Relaxed crystal structures

TiCu4In5 (Cmmm), relaxed in r2SCAN:
{"group": "Cmmm", "cell": {"a": 4.322, "b": 19.487, "c": 4.294}, "sites": [["Ti", "2a", 0, 0, 0], ["In", "2c", 0.5, 0, 0.5], ["Cu", "4i", 0, 0.4151, 0], ["Cu", "4j", 0, 0.0842, 0.5], ["In", "4i", 0, 0.1692, 0], ["In", "4j", 0, 0.3135, 0.5]]}

TiCu2Ga7 (I4/mmm), relaxed in r2SCAN:
{"group": "I4/mmm", "cell": {"a": 4.134, "c": 18.363}, "sites": [["Ti", "2b", 0, 0, 0.5], ["Cu", "4e", 0, 0, 0.3272], ["Ga", "2a", 0, 0, 0], ["Ga", "4d", 0, 0.5, 0.25], ["Ga", "8g", 0, 0.5, 0.1011]]}

CuTiSe2 (P21/m), relaxed in r2SCAN:
{"group": "P2_1/m", "cell": {"a": 6.461, "b": 3.764, "c": 6.302, "beta": 88.81}, "sites": [["Ti", "2e", 0.2916, 0.25, -0.0186], ["Se", "2e", 0.566, 0.25, 0.2615], ["Se", "2e", 0.9202, 0.25, 0.7865], ["Cu", "2e", 0.9103, 0.25, 0.4002]]}
